Relaxed point defects in Lu3AlO6 (R-3)

Each is one defect in a periodic cell, named by the atoms that it adds and removes. Nearby atoms may have rearranged, and its site needn't be the most stable one. Unless it was free, the lattice is the bulk crystal's, which may come from another functional.

One interstitial C atom (Al8CLu24O48, charge +4), loosely relaxed in r2SCAN:
81
Lattice="0 0 -10.4285 -9.06 5.2308 -3.4762 9.06 5.2308 -3.4762" pbc="T T T"
Al -4.451 7.88 -15.626
Lu -1.397 8.672 -15.539
O 2.796 8.215 -14.646
O 5.028 6.387 -14.543
Al 0.006 5.255 -13.899
O -0.789 9.436 -13.407
O 3.89 4.185 -13.11
O 7.514 5.448 -13.096
O -1.509 5.468 -12.771
O 0.966 6.503 -12.764
O 0.613 3.889 -12.71
Lu -3.688 5.784 -12.609
Lu 5.348 5.757 -12.523
Lu 2.29 8.194 -12.547
Al -4.596 2.667 -12.15
Lu -6.811 4.919 -12.059
Lu -1.428 3.47 -11.907
Lu 2.25 4.979 -11.708
Lu -0.797 7.263 -11.703
O -5.499 6.607 -11.584
O 3.582 6.699 -11.596
O -2.939 7.646 -11.575
O 5.715 3.935 -11.17
O -3.542 3.99 -11.229
O 3.021 2.918 -11.065
O 0.65 8.905 -11.012
Al 4.55 7.831 -10.423
O -7.783 5.064 -9.934
C 9.057 5.232 -9.911
O -1.029 3.844 -9.818
O -0.582 6.665 -9.711
O 0.96 1.234 -9.626
O 1.681 5.002 -9.634
O -3.979 6.418 -9.295
O 5.152 6.376 -9.287
O 3.062 7.989 -9.236
Lu -3.165 4.37 -9.133
Lu 5.952 4.383 -9.069
Lu 2.314 2.951 -9.047
Lu 0.93 8.112 -8.928
Al -0.01 5.147 -8.675
Lu -0.849 2.107 -8.585
O -0.909 9.291 -8.509
Lu -2.291 7.488 -8.426
Lu 3.189 6.027 -8.234
Lu -5.891 6.145 -8.223
O -2.969 2.393 -8.107
O 4.011 4.012 -8.119
O -5.153 4.095 -8.096
O -1.684 5.397 -7.754
O 0.554 3.546 -7.695
O 1.015 6.391 -7.589
O 7.387 5.446 -7.535
Al 4.508 2.607 -6.946
O -0.499 1.194 -6.456
O -2.815 7.647 -6.338
O 3.491 6.51 -6.158
O -5.481 6.628 -6.233
O 0.591 9.018 -6.141
O 2.948 2.817 -5.813
O -3.569 3.804 -5.817
O 5.388 3.815 -5.759
Lu -2.205 5.533 -5.658
Lu 0.823 3.116 -5.595
Lu 1.399 6.983 -5.567
Lu 6.561 5.595 -5.449
Lu -5.339 4.734 -4.953
O -7.598 5.026 -5.047
Lu 3.626 4.689 -4.756
Lu -2.368 2.291 -4.745
O -0.965 3.954 -4.621
O 1.471 4.983 -4.644
O -0.589 6.692 -4.631
O -3.831 6.304 -4.276
O 1.026 1.344 -4.058
Al -9.06 5.23 -3.777
Al 0.002 0.003 -3.435
O -5.217 4.2 -2.863
O -2.996 2.4 -2.758
Lu 1.57 1.984 -1.968
O -0.554 1.365 -1.575

One interstitial C atom (Al8CLu24O48, atomic moments summing to 1.3 μB), loosely relaxed in r2SCAN:
81
Lattice="0 0 -10.4285 -9.06 5.2308 -3.4762 9.06 5.2308 -3.4762" pbc="T T T"
O 0.615 9.036 -16.262
Al 4.548 7.828 -15.624
Lu -1.44 8.63 -15.54
O 2.878 8.063 -14.594
Al 0.008 5.231 -13.896
O -0.882 9.915 -13.638
C -0.926 8.638 -13.306
O -5.177 4.142 -13.154
O 3.898 4.136 -13.168
O 7.528 5.477 -12.847
O 0.595 3.794 -12.722
O -1.522 5.395 -12.745
O 0.955 6.399 -12.709
Lu -3.691 5.721 -12.54
Lu 5.373 5.741 -12.537
Lu 2.258 8.175 -12.52
Lu -1.384 3.413 -11.779
Lu 2.268 4.889 -11.773
Lu -6.824 4.899 -11.744
O -5.468 6.62 -11.572
O 3.586 6.635 -11.582
Lu -0.827 7.134 -11.643
O -2.99 7.577 -11.513
O 5.583 3.91 -11.195
O 2.904 2.814 -11.129
O -3.496 3.921 -11.148
O 0.599 8.944 -11.133
Al -4.516 7.824 -10.416
Al 4.533 7.819 -10.418
O -0.991 3.845 -9.684
O 1.688 5.002 -9.693
O -7.35 5.058 -9.637
O -0.605 6.72 -9.594
O 0.957 1.205 -9.269
O -3.944 6.379 -9.27
O 5.128 6.375 -9.28
O 3.015 8.034 -9.265
Lu 2.308 2.928 -9.06
Lu -3.115 4.337 -9.063
Lu 5.954 4.318 -9.092
Lu 0.85 8.342 -9.039
Al 0.035 5.188 -8.641
Lu 3.158 6.049 -8.296
Lu -5.884 6.077 -8.276
Lu -2.291 7.466 -8.333
Lu -0.813 2.064 -8.25
O -2.99 2.372 -8.077
O -5.098 4.022 -8.085
O 3.997 4.013 -8.116
O -0.948 9.203 -8.066
O 0.693 3.682 -7.666
O -1.656 5.383 -7.667
O 7.442 5.415 -7.716
O 1.059 6.531 -7.646
O -2.924 7.558 -6.288
O -5.529 6.485 -6.192
O 3.548 6.502 -6.21
O -0.594 1.749 -6.126
O 3.043 2.832 -5.79
O -3.588 3.791 -5.781
O 5.5 3.807 -5.792
Lu 0.879 3.199 -5.564
Lu -2.234 5.504 -5.598
Lu 6.843 5.529 -5.606
Lu 1.438 7.005 -5.579
Al -4.527 7.815 -5.204
Al 0.093 0.162 -5.124
Lu -2.286 2.284 -4.823
Lu -5.357 4.69 -4.813
Lu 3.731 4.711 -4.809
O -0.555 6.606 -4.741
O -0.937 4.023 -4.578
O -7.524 5.003 -4.634
O 1.569 5.038 -4.572
O 1.073 1.387 -4.157
O -3.866 6.274 -4.193
O 5.2 6.287 -4.193
Al -9.035 5.243 -3.488
O -2.852 2.369 -2.739
Lu 1.444 1.782 -2.083
O -0.543 1.391 -1.199

One interstitial C atom (Al8CLu24O48, charge +1, atomic moments summing to 0.7 μB), loosely relaxed in r2SCAN:
81
Lattice="0 0 -10.4285 -9.06 5.2308 -3.4762 9.06 5.2308 -3.4762" pbc="T T T"
O 0.545 9.042 -16.284
Al -4.515 7.853 -15.635
Lu -1.399 8.685 -15.24
O 5.155 6.339 -14.618
O 2.826 8.154 -14.642
O 3.902 4.167 -13.17
O -1.051 9.057 -13.103
O 0.581 3.798 -12.756
O -1.534 5.419 -12.803
O 7.547 5.431 -12.802
O 0.958 6.42 -12.767
Lu -3.709 5.74 -12.571
Lu 2.293 8.126 -12.567
Lu 5.381 5.738 -12.546
Al -4.564 2.642 -12.171
Lu -6.864 4.953 -11.951
Al -0.107 10.316 -11.92
Lu -1.426 3.447 -11.832
Lu 2.247 4.883 -11.774
Lu -0.854 7.247 -11.787
O -5.482 6.615 -11.579
O 3.586 6.647 -11.62
O -3.02 7.595 -11.556
O -3.53 3.95 -11.183
O 5.563 3.949 -11.153
O 0.668 8.852 -11.153
O 2.918 2.847 -11.134
Al -4.541 7.823 -10.407
Al 4.535 7.828 -10.438
O -1.025 3.882 -9.754
O -7.635 5.094 -9.754
O 1.665 5.013 -9.692
O -0.657 6.737 -9.705
O 0.97 1.277 -9.642
O -3.982 6.405 -9.251
O 5.113 6.398 -9.29
O 3.018 8.029 -9.296
Lu 2.281 2.938 -9.053
Lu 5.893 4.342 -9.068
Lu -3.137 4.38 -9.089
Lu 0.84 8.295 -9.068
Al -0.019 5.224 -8.691
Lu -0.771 2.092 -8.471
Lu 3.129 6.064 -8.295
Lu -2.305 7.506 -8.312
Lu -5.938 6.097 -8.25
O -0.966 9.239 -8.182
O -2.961 2.39 -8.09
O -5.14 4.044 -8.137
O 3.938 4.027 -8.075
O 0.58 3.713 -7.685
O -1.686 5.431 -7.698
O 7.34 5.46 -7.677
O 1.008 6.545 -7.667
Al -0.037 10.429 -7.064
C 0.879 1.034 -6.843
O -0.442 1.249 -6.321
O -5.547 6.54 -6.226
O 3.499 6.532 -6.206
O -2.846 7.639 -6.219
O -3.588 3.813 -5.817
O 5.46 3.814 -5.792
O 3.033 2.839 -5.737
Lu 0.881 3.147 -5.618
Lu -2.235 5.552 -5.613
Lu 6.746 5.555 -5.593
Lu 1.392 7.012 -5.601
Lu -5.37 4.71 -4.88
Lu -2.338 2.302 -4.809
Lu 3.694 4.725 -4.809
O -0.941 3.968 -4.669
O -7.549 4.952 -4.716
O 1.526 5.016 -4.643
O -0.574 6.641 -4.637
O -3.881 6.29 -4.225
O 0.967 1.26 -4.149
Al 0.012 5.208 -3.494
O -2.938 2.417 -2.797
O -5.21 4.177 -2.792
Lu 1.396 1.773 -2.041
O -0.65 1.405 -1.249

One interstitial C atom (Al8CLu24O48, charge +3, atomic moments summing to 0.7 μB), loosely relaxed in r2SCAN:
81
Lattice="0 0 -10.4285 -9.06 5.2308 -3.4762 9.06 5.2308 -3.4762" pbc="T T T"
O 0.586 9.015 -16.357
Al -4.503 7.855 -15.638
Lu -1.421 8.667 -15.454
O 5.13 6.337 -14.597
O 2.847 8.141 -14.635
O -0.828 9.428 -13.34
O 3.893 4.17 -13.15
O 7.514 5.449 -12.884
O 0.591 3.826 -12.757
O -1.514 5.44 -12.781
O 0.956 6.453 -12.768
Lu -3.688 5.759 -12.586
Lu 2.304 8.136 -12.571
Lu 5.355 5.747 -12.535
Al -4.549 2.634 -12.161
Lu -6.791 4.901 -11.977
Lu -1.412 3.461 -11.835
Lu 2.24 4.908 -11.756
Lu -0.817 7.226 -11.727
O -5.474 6.622 -11.579
O 3.573 6.66 -11.6
O -2.947 7.657 -11.622
O 5.627 3.926 -11.158
O -3.52 3.963 -11.19
O 2.922 2.851 -11.122
O 0.643 8.88 -11.1
Al 4.523 7.846 -10.44
O -7.749 5.033 -9.868
O -1.022 3.902 -9.76
O 1.666 5.004 -9.673
O -0.614 6.731 -9.709
O 0.96 1.229 -9.406
O -3.953 6.43 -9.303
O 5.114 6.409 -9.291
O 3.02 8.042 -9.28
Lu 2.301 2.947 -9.063
Lu -3.142 4.387 -9.107
Lu 5.894 4.398 -9.094
Lu 0.87 8.284 -8.973
Al -0.005 5.203 -8.685
Lu -0.846 2.13 -8.507
Lu -2.288 7.508 -8.358
Lu -5.851 6.14 -8.253
Lu 3.132 6.071 -8.286
O -0.947 9.243 -8.173
O -2.996 2.407 -8.102
O 3.981 4.039 -8.124
O -5.158 4.08 -8.146
Al 9.058 5.229 -8.027
O 0.588 3.625 -7.685
O -1.671 5.43 -7.717
O 7.368 5.467 -7.624
O 1.009 6.504 -7.644
Al 4.535 2.623 -6.964
C 0.001 0.002 -6.786
O -0.482 1.236 -6.393
O -2.865 7.628 -6.283
O 3.504 6.52 -6.199
O -5.522 6.565 -6.236
O 2.994 2.832 -5.816
O -3.592 3.823 -5.826
O 5.454 3.828 -5.804
Lu 0.864 3.158 -5.621
Lu -2.228 5.547 -5.636
Lu 1.406 6.994 -5.584
Lu 6.742 5.566 -5.497
Lu -5.357 4.728 -4.88
Lu -2.391 2.328 -4.773
Lu 3.691 4.717 -4.808
O -0.951 3.957 -4.671
O -7.529 5.018 -4.695
O 1.508 4.994 -4.649
O -0.586 6.664 -4.626
O -3.865 6.299 -4.241
O 1.046 1.346 -4.148
Al 0.007 5.224 -3.489
O -2.922 2.398 -2.757
O -5.171 4.166 -2.806
Lu 1.45 1.84 -2.021
O -0.581 1.431 -1.219
Al 0.001 -0.001 -0.099

One interstitial B atom (Al8BLu24O48, charge +3), loosely relaxed in r2SCAN:
81
Lattice="0 0 -10.4285 -9.06 5.2308 -3.4762 9.06 5.2308 -3.4762" pbc="T T T"
O 0.611 9.054 -16.224
Lu -1.53 8.797 -15.706
O -3.858 6.315 -14.624
O 2.903 8.085 -14.581
B -0.249 7.434 -13.898
O -0.898 8.57 -13.522
O -5.179 4.159 -13.157
O 3.89 4.178 -13.186
O 0.692 6.781 -13.095
O 7.523 5.577 -12.829
O 0.633 3.891 -12.677
O -1.462 5.465 -12.739
Lu -3.697 5.73 -12.554
Lu 5.33 5.85 -12.588
Lu 2.337 8.285 -12.498
Al -4.49 2.624 -12.169
Lu -1.401 3.433 -11.755
Lu -6.815 4.93 -11.746
Lu 2.324 4.864 -11.734
O -5.455 6.647 -11.59
O 3.526 6.676 -11.604
O -2.995 7.639 -11.579
Lu -0.935 7.278 -11.511
O 5.606 4.004 -11.257
O -3.478 3.934 -11.168
O 2.931 2.881 -11.124
O 0.578 8.91 -11.14
Al 0.05 0.072 -10.446
O -1 3.903 -9.69
O 1.668 5.034 -9.7
O -7.393 5.07 -9.626
O -0.622 6.749 -9.569
O 0.959 1.238 -9.279
O -3.94 6.417 -9.309
O 5.115 6.394 -9.314
O 3.007 8.07 -9.275
Lu 5.908 4.352 -9.16
Lu -3.115 4.386 -9.076
Lu 2.302 2.95 -9.049
Lu 0.856 8.368 -8.997
Al 0.021 5.209 -8.635
Lu -0.827 2.129 -8.285
Lu -5.865 6.139 -8.27
Lu 3.151 6.075 -8.32
Lu -2.32 7.494 -8.317
O -3.015 2.424 -8.076
O 4.006 4.05 -8.148
O -5.086 4.089 -8.067
O -0.969 9.223 -7.979
O 7.44 5.307 -7.798
O 0.668 3.698 -7.671
O -1.662 5.415 -7.647
O 1.052 6.557 -7.646
Al 4.539 2.628 -6.964
Al -4.529 2.635 -6.934
O -2.947 7.564 -6.292
O -0.59 1.496 -6.206
O -5.537 6.527 -6.187
O 3.555 6.529 -6.232
O 3.025 2.86 -5.824
O -3.582 3.806 -5.763
O 5.496 3.823 -5.811
Lu 0.876 3.139 -5.631
Lu -2.295 5.504 -5.613
Lu 6.85 5.539 -5.63
Lu 1.537 7.037 -5.634
Al -4.529 7.845 -5.222
Al 0.13 0.125 -5.055
Lu -2.287 2.242 -4.861
Lu -5.361 4.717 -4.806
Lu 3.726 4.724 -4.838
O -0.942 4.022 -4.654
O -7.526 5.034 -4.631
O 1.504 5.048 -4.61
O -0.572 6.752 -4.63
O 5.213 6.307 -4.244
O 1.054 1.412 -4.134
Al 0 5.044 -3.489
O -2.818 2.373 -2.786
Lu 1.452 1.804 -2.069
O -0.542 1.422 -1.213

One interstitial B atom (Al8BLu24O48, charge +1), loosely relaxed in r2SCAN:
81
Lattice="0 0 -10.4285 -9.06 5.2308 -3.4762 9.06 5.2308 -3.4762" pbc="T T T"
Al -4.459 7.871 -15.652
Lu -1.296 8.807 -15.353
O 5.075 6.367 -14.622
O 2.782 8.143 -14.643
Al 0.005 5.245 -13.902
O -5.228 4.189 -13.202
O 3.907 4.18 -13.174
O -0.859 9.334 -13.172
O 7.472 5.454 -13.073
O -1.53 5.454 -12.767
O 0.594 3.848 -12.737
O 0.948 6.467 -12.742
Lu 5.362 5.758 -12.577
Lu 2.287 8.17 -12.553
Lu -3.733 5.74 -12.545
Al -4.585 2.665 -12.176
Lu -6.973 4.936 -11.874
Lu -1.409 3.463 -11.815
Lu 2.255 4.928 -11.771
Lu -0.837 7.284 -11.743
O -5.527 6.616 -11.556
O 3.586 6.662 -11.595
O -2.993 7.641 -11.599
Al -0.002 10.459 -11.631
O -3.529 3.956 -11.165
O 5.662 3.981 -11.167
O 2.976 2.885 -11.146
O 0.658 8.88 -11.061
Al 4.542 7.837 -10.425
O -1.011 3.84 -9.728
O 1.667 4.988 -9.698
O -7.65 5.052 -9.7
O -0.636 6.703 -9.719
O 0.985 1.264 -9.595
O -3.955 6.409 -9.289
O 5.127 6.408 -9.268
O 3.036 8.027 -9.261
Lu 2.307 2.938 -9.102
Lu -3.101 4.355 -9.073
Lu 5.93 4.396 -9.076
Lu 0.863 8.263 -8.983
Al -0.013 5.157 -8.698
Lu -0.786 1.954 -8.399
Lu 3.139 6.048 -8.301
Lu -5.891 6.096 -8.272
Lu -2.291 7.511 -8.332
O -0.954 9.241 -8.283
O -2.965 2.365 -8.081
O 3.975 4.026 -8.118
O -5.119 4.05 -8.124
O 0.618 3.569 -7.693
O -1.661 5.424 -7.689
O 1.011 6.441 -7.668
O 7.362 5.454 -7.586
B 0.001 0.001 -6.858
Al 4.517 2.612 -6.948
O -0.548 1.312 -6.224
O 3.489 6.527 -6.224
O -5.487 6.562 -6.248
O -2.817 7.664 -6.247
O 0.606 8.976 -6.12
O 2.986 2.82 -5.791
O -3.573 3.831 -5.811
O 5.434 3.819 -5.783
Lu 0.841 3.126 -5.604
Lu -2.221 5.593 -5.598
Lu 1.394 6.992 -5.623
Lu 6.726 5.583 -5.508
Lu -5.358 4.723 -4.862
Lu -2.333 2.314 -4.796
Lu 3.67 4.722 -4.822
O -7.524 5.014 -4.805
O -0.944 4.003 -4.648
O 1.502 5.004 -4.643
O -0.566 6.712 -4.604
O -3.867 6.31 -4.212
O 1.039 1.358 -4.11
O -2.937 2.43 -2.771
Lu 1.472 1.845 -2.033
O -0.58 1.438 -1.33
Al 0.001 0 -0.213

One interstitial B atom (Al8BLu24O48, charge -1), loosely relaxed in r2SCAN:
81
Lattice="0 0 -10.4285 -9.06 5.2308 -3.4762 9.06 5.2308 -3.4762" pbc="T T T"
Lu -1.215 8.791 -15.352
O 2.978 8.107 -14.656
O 5.135 6.326 -14.628
Al -0.025 5.257 -13.882
B 0.391 9.528 -13.875
O 3.904 4.175 -13.171
O -0.929 9.336 -13.092
O 7.509 5.458 -12.993
O 0.579 3.847 -12.726
O -1.537 5.479 -12.733
O 0.943 6.418 -12.703
Lu 5.377 5.744 -12.573
Lu 2.235 8.192 -12.637
Lu -3.731 5.749 -12.54
Al -4.529 2.659 -12.176
Lu -7.002 4.854 -11.899
Lu -1.393 3.482 -11.773
Lu 2.256 4.935 -11.767
Lu -0.801 7.362 -11.763
O -5.534 6.601 -11.553
O 3.583 6.645 -11.607
O -3.002 7.649 -11.592
O -3.495 3.981 -11.154
O 5.675 3.959 -11.178
O 2.964 2.87 -11.149
O 0.605 8.982 -11.055
Al 4.501 7.83 -10.449
O -1.005 3.834 -9.684
O 1.663 4.984 -9.694
O -0.622 6.731 -9.719
O -7.6 5.092 -9.626
O 0.958 1.248 -9.516
O -3.967 6.404 -9.29
O 5.085 6.414 -9.277
O 3.009 8.034 -9.256
Lu 2.293 2.915 -9.093
Lu -3.108 4.346 -9.053
Lu 5.932 4.404 -9.083
Lu 0.838 8.315 -8.973
Al -0.005 5.167 -8.684
Lu -2.299 7.517 -8.362
Lu -5.941 6.067 -8.313
Lu 3.113 6.051 -8.284
O -0.997 9.278 -8.288
Lu -0.776 1.912 -8.245
O -2.977 2.352 -8.087
O -5.126 4.036 -8.126
O 3.959 4.024 -8.128
O 0.645 3.587 -7.683
O -1.663 5.434 -7.698
O 7.31 5.498 -7.614
O 1.009 6.442 -7.638
Al 4.501 2.608 -6.955
O -5.498 6.566 -6.272
O -2.841 7.661 -6.288
O 0.638 8.946 -6.31
O 3.506 6.507 -6.221
O -0.698 1.62 -6.077
O -3.6 3.85 -5.85
O 2.982 2.834 -5.792
O 5.428 3.822 -5.803
Lu 0.807 3.167 -5.573
Lu -2.238 5.608 -5.618
Lu 6.74 5.594 -5.563
Lu 1.406 7.048 -5.537
Al -4.457 7.872 -5.233
Al -0.077 0.151 -4.9
Lu -5.37 4.739 -4.882
Lu -2.364 2.354 -4.813
Lu 3.674 4.723 -4.822
O -7.522 5.073 -4.818
O -0.978 4.055 -4.595
O 1.512 5.032 -4.596
O -0.598 6.658 -4.641
O -3.873 6.316 -4.222
O 1.024 1.411 -4.129
O -5.183 4.177 -2.814
O -2.907 2.455 -2.735
Lu 1.464 1.857 -2.084
O -0.581 1.451 -1.308
Al -0.008 0.034 -0.207

One interstitial B atom (Al8BLu24O48, atomic moments summing to 0.6 μB), loosely relaxed in r2SCAN:
81
Lattice="0 0 -10.4285 -9.06 5.2308 -3.4762 9.06 5.2308 -3.4762" pbc="T T T"
Lu -1.283 8.735 -15.387
O 5.155 6.321 -14.624
O 2.959 8.098 -14.642
Al -0.019 5.253 -13.881
B 0.423 9.403 -13.834
O 3.902 4.17 -13.164
O -0.888 9.299 -13.145
O 7.543 5.465 -12.88
O 0.578 3.842 -12.729
O -1.531 5.483 -12.733
O 0.943 6.421 -12.697
Lu 5.374 5.744 -12.563
Lu -3.718 5.752 -12.557
Lu 2.276 8.155 -12.593
Al -4.525 2.648 -12.176
Lu -6.926 4.849 -11.926
Lu -1.404 3.485 -11.789
Lu 2.252 4.918 -11.761
Lu -0.804 7.34 -11.733
O -5.519 6.603 -11.565
O 3.585 6.638 -11.597
O -2.993 7.651 -11.598
O 5.658 3.945 -11.175
O -3.504 3.98 -11.165
O 2.937 2.847 -11.15
O 0.608 8.983 -11.054
Al 4.504 7.841 -10.444
O -1.014 3.857 -9.695
O -7.634 5.039 -9.674
O 1.662 4.99 -9.696
O -0.621 6.75 -9.696
O 0.936 1.22 -9.402
O -3.974 6.417 -9.294
O 5.092 6.418 -9.287
O 3.005 8.047 -9.261
Lu 2.289 2.921 -9.083
Lu -3.122 4.377 -9.073
Lu 5.923 4.402 -9.091
Lu 0.838 8.339 -8.945
Al -0.002 5.194 -8.681
Lu -2.308 7.523 -8.358
Lu -0.822 2.051 -8.288
Lu -5.94 6.081 -8.32
Lu 3.115 6.061 -8.289
O -1.011 9.294 -8.244
O -3.005 2.384 -8.105
O 3.964 4.025 -8.142
O -5.133 4.053 -8.127
O 0.644 3.633 -7.686
O -1.67 5.44 -7.698
O 7.326 5.485 -7.646
O 1.013 6.459 -7.641
Al 4.506 2.616 -6.96
O -5.506 6.567 -6.285
O -2.834 7.657 -6.279
O 0.64 8.946 -6.299
O 3.513 6.508 -6.217
O -0.69 1.607 -6.14
O 2.977 2.837 -5.809
O -3.597 3.846 -5.848
O 5.432 3.831 -5.813
Lu 0.808 3.18 -5.59
Lu -2.238 5.594 -5.621
Lu 6.746 5.591 -5.585
Lu 1.408 7.033 -5.554
Al -4.475 7.863 -5.237
Al -0.068 0.14 -4.92
Lu -5.364 4.744 -4.884
Lu -2.351 2.35 -4.826
Lu 3.68 4.72 -4.819
O -7.518 5.097 -4.775
O -0.975 4.052 -4.604
O 1.516 5.033 -4.594
O -0.591 6.663 -4.631
O 1.024 1.403 -4.164
O -3.878 6.315 -4.23
O -5.193 4.174 -2.808
O -2.899 2.446 -2.748
Lu 1.449 1.852 -2.108
O -0.583 1.456 -1.262
Al -0.012 0.044 -0.163

One interstitial B atom (Al8BLu24O48, charge +2, atomic moments summing to 0.6 μB), loosely relaxed in r2SCAN:
81
Lattice="0 0 -10.4285 -9.06 5.2308 -3.4762 9.06 5.2308 -3.4762" pbc="T T T"
Al -4.493 7.86 -15.647
Lu -1.381 8.709 -15.401
O 5.116 6.343 -14.611
O 2.83 8.131 -14.644
O -0.857 9.353 -13.262
O 3.897 4.173 -13.164
O 7.502 5.45 -12.937
O -1.518 5.451 -12.775
O 0.953 6.462 -12.764
O 0.589 3.835 -12.749
Lu -3.698 5.751 -12.575
Lu 5.356 5.754 -12.552
Lu 2.295 8.159 -12.573
Al -4.558 2.641 -12.172
Lu -6.849 4.914 -11.923
Lu -1.411 3.464 -11.827
Lu 2.245 4.92 -11.769
Lu -0.825 7.27 -11.752
O -5.488 6.621 -11.577
O 3.576 6.662 -11.6
O -2.97 7.647 -11.61
Al 0 10.46 -11.574
O 5.627 3.946 -11.165
O -3.524 3.96 -11.183
O 2.936 2.862 -11.133
O 0.655 8.886 -11.081
Al 4.531 7.843 -10.437
O -7.671 5.043 -9.788
O -1.02 3.874 -9.74
O 1.665 5 -9.688
O -0.626 6.727 -9.723
O 0.968 1.242 -9.459
O -3.961 6.421 -9.296
O 5.123 6.405 -9.287
O 3.028 8.039 -9.273
Lu 2.306 2.947 -9.074
Lu -3.132 4.38 -9.097
Lu 5.921 4.391 -9.091
Lu 0.866 8.281 -8.986
Al -0.007 5.192 -8.695
Lu -0.828 2.075 -8.447
Lu -5.885 6.112 -8.274
Lu 3.138 6.062 -8.297
Lu -2.291 7.508 -8.349
O -0.949 9.243 -8.203
O -2.988 2.397 -8.101
O 3.981 4.036 -8.122
O -5.139 4.064 -8.135
O 0.605 3.616 -7.69
O -1.668 5.429 -7.709
O 1.011 6.488 -7.659
O 7.37 5.452 -7.603
Al 4.528 2.618 -6.96
B 0 0.001 -6.785
O -0.532 1.298 -6.311
O -2.843 7.641 -6.263
O 3.5 6.522 -6.214
O -5.513 6.558 -6.246
O 0.592 9.004 -5.984
O 2.987 2.826 -5.81
O -3.581 3.82 -5.819
O 5.447 3.823 -5.796
Lu 0.846 3.136 -5.618
Lu -2.228 5.557 -5.624
Lu 1.401 6.991 -5.602
Lu 6.741 5.572 -5.509
Lu -5.355 4.725 -4.872
Lu -2.347 2.311 -4.8
Lu 3.681 4.716 -4.818
O -0.948 3.98 -4.66
O -7.528 5.017 -4.726
O 1.505 4.996 -4.649
O -0.581 6.675 -4.626
O -3.866 6.303 -4.232
O 1.037 1.352 -4.125
Al 0.005 5.233 -3.487
O -2.92 2.41 -2.772
O -5.195 4.178 -2.787
Lu 1.455 1.84 -2.03
O -0.581 1.434 -1.25
Al 0.001 0.001 -0.129

One interstitial Co atom (Al8CoLu24O48, charge +3), loosely relaxed in r2SCAN:
81
Lattice="0 0 -10.4285 -9.06 5.2308 -3.4762 9.06 5.2308 -3.4762" pbc="T T T"
O 0.538 9.129 -15.892
Lu -1.593 8.465 -15.354
O 2.951 8.058 -14.637
O -0.936 9.249 -13.341
O 3.853 4.154 -13.15
O 0.572 3.773 -12.788
O -1.483 5.446 -12.784
O 0.959 6.437 -12.807
Lu -3.618 5.781 -12.636
Lu 2.289 8.153 -12.584
Lu 5.335 5.734 -12.494
O 7.639 5.435 -12.418
Lu -6.533 4.852 -11.874
Lu -1.402 3.46 -11.825
Lu 2.209 4.889 -11.773
Lu -0.79 7.317 -11.787
O 3.566 6.642 -11.612
O -5.401 6.65 -11.637
O -2.943 7.657 -11.633
O 5.502 3.876 -11.16
O -3.514 3.966 -11.223
O 0.652 8.943 -11.166
O 2.797 2.784 -11.119
Al 0 0.001 -10.326
O -7.545 5.029 -9.862
O -1.018 4.028 -9.794
O 1.672 5.05 -9.674
O -0.61 6.839 -9.716
O 5.099 6.415 -9.329
O -3.973 6.454 -9.306
O 2.983 8.083 -9.31
Lu -3.197 4.439 -9.159
Lu 5.915 4.401 -9.107
Lu 2.299 2.973 -9.022
Lu 0.838 8.394 -9.041
O 0.887 1.13 -8.94
Al 0.015 5.312 -8.712
Lu -0.93 2.381 -8.402
Lu -5.937 6.121 -8.305
Lu 3.132 6.106 -8.298
Lu -2.294 7.516 -8.348
O -3.056 2.459 -8.161
O -5.161 4.084 -8.158
O 3.967 4.053 -8.134
O -0.95 9.248 -7.913
O -1.675 5.435 -7.751
O 0.61 3.758 -7.684
O 7.417 5.429 -7.691
Co 0.001 0 -7.595
O 1.014 6.648 -7.643
Al -4.562 2.634 -6.987
Al 4.562 2.635 -6.987
O -0.585 1.414 -6.388
O -2.976 7.566 -6.317
O -5.617 6.514 -6.237
O 3.538 6.492 -6.198
O 3.007 2.842 -5.853
O -3.603 3.794 -5.831
O 5.508 3.838 -5.835
Lu -2.244 5.471 -5.688
Lu 0.856 3.137 -5.632
Lu 6.853 5.536 -5.566
Lu 1.425 6.98 -5.544
Al 4.594 7.795 -5.232
Al 0.002 0.004 -5.055
Lu -5.361 4.718 -4.87
Lu -2.329 2.263 -4.826
Lu 3.724 4.698 -4.821
O -0.955 3.951 -4.683
O 1.528 4.996 -4.658
O -0.601 6.583 -4.685
O -7.533 5.011 -4.436
O -3.865 6.293 -4.274
O 0.993 1.326 -4.212
O 5.253 6.26 -4.166
Al 0.001 5.193 -3.512
O -2.832 2.339 -2.76
O -5.064 4.1 -2.839
Lu 1.372 1.758 -2.086
Al 4.455 2.587 -1.758
O -0.574 1.43 -0.961
